Relaxed crystal structures

PtSiS (P213), relaxed in r2SCAN+rVV10:
{"group": "P2_13", "cell": {"a": 5.792}, "sites": [["Pt", "4a", 0.0093, 0.0093, 0.0093], ["Si", "4a", 0.6077, 0.6077, 0.6077], ["S", "4a", 0.3871, 0.3871, 0.3871]]}

RhPS (R3), relaxed in r2SCAN+rVV10:
{"group": "R3", "cell": {"a": 7.992, "c": 9.784}, "sites": [["Rh", "3a", 0, 0, 0.0065], ["Rh", "9b", 0.1561, 0.829, 0.336], ["P", "3a", 0, 0, 0.3893], ["S", "3a", 0, 0, 0.6096], ["P", "9b", 0.4287, 0.3517, 0.466], ["S", "9b", 0.5746, 0.6458, 0.5383]]}

RhPS (Pbca), relaxed in r2SCAN+rVV10:
{"group": "Pbca", "cell": {"a": 5.652, "b": 5.658, "c": 11.431}, "sites": [["Rh", "8c", 0.9917, 0.1796, 0.3683], ["P", "8c", 0.11, 0.0673, 0.1814], ["S", "8c", 0.8864, 0.2892, 0.0744]]}

RhPS (P1), relaxed in r2SCAN+rVV10:
{"group": "P1", "cell": {"a": 5.651, "b": 5.65, "c": 11.298, "alpha": 89.99, "beta": 90.04, "gamma": 89.99}, "sites": [["Rh", "1a", 0, 0, 0], ["Rh", "1a", 0.4825, -0.0001, 0.2508], ["Rh", "1a", -0.0019, 0.499, 0.243], ["Rh", "1a", 0.5006, 0.4867, -0.0023], ["Rh", "1a", -0.0016, 0.0027, 0.5002], ["Rh", "1a", 0.4891, -0.0074, 0.7497], ["Rh", "1a", -0.0095, 0.504, 0.7437], ["Rh", "1a", 0.4984, 0.4886, 0.4976], ["S", "1a", 0.5981, 0.5995, 0.3023], ["P", "1a", 0.3779, 0.3801, 0.1908], ["P", "1a", 0.6069, 0.6092, 0.8023], ["S", "1a", 0.3874, 0.3888, 0.6915], ["P", "1a", 0.8864, 0.3829, 0.0527], ["P", "1a", 0.8841, 0.3863, 0.5532], ["S", "1a", 0.1027, 0.6056, 0.4426], ["S", "1a", 0.1061, 0.604, 0.9423], ["P", "1a", 0.3802, 0.1087, 0.443], ["P", "1a", 0.3844, 0.1051, 0.9431], ["S", "1a", 0.6028, 0.8845, 0.0536], ["S", "1a", 0.6028, 0.8876, 0.5521], ["P", "1a", 0.1052, 0.8866, 0.1914], ["P", "1a", 0.1048, 0.8879, 0.6921], ["S", "1a", 0.8831, 0.1055, 0.3015], ["S", "1a", 0.8848, 0.1075, 0.8021]]}

IrSiS (P21/c), relaxed in r2SCAN+rVV10:
{"group": "P2_1/c", "cell": {"a": 5.843, "b": 5.884, "c": 5.943, "beta": 111.71}, "sites": [["Ir", "4e", 0.2288, 0.0046, 0.2077], ["Si", "4e", 0.161, 0.1304, 0.816], ["S", "4e", 0.3389, 0.6131, 0.1349]]}

IrAsS (Pbca), relaxed in r2SCAN+rVV10:
{"group": "Pbca", "cell": {"a": 5.8, "b": 5.848, "c": 11.664}, "sites": [["Ir", "8c", 0.0024, 0.1788, 0.3743], ["As", "8c", 0.1168, 0.0641, 0.1808], ["S", "8c", 0.883, 0.3005, 0.0713]]}
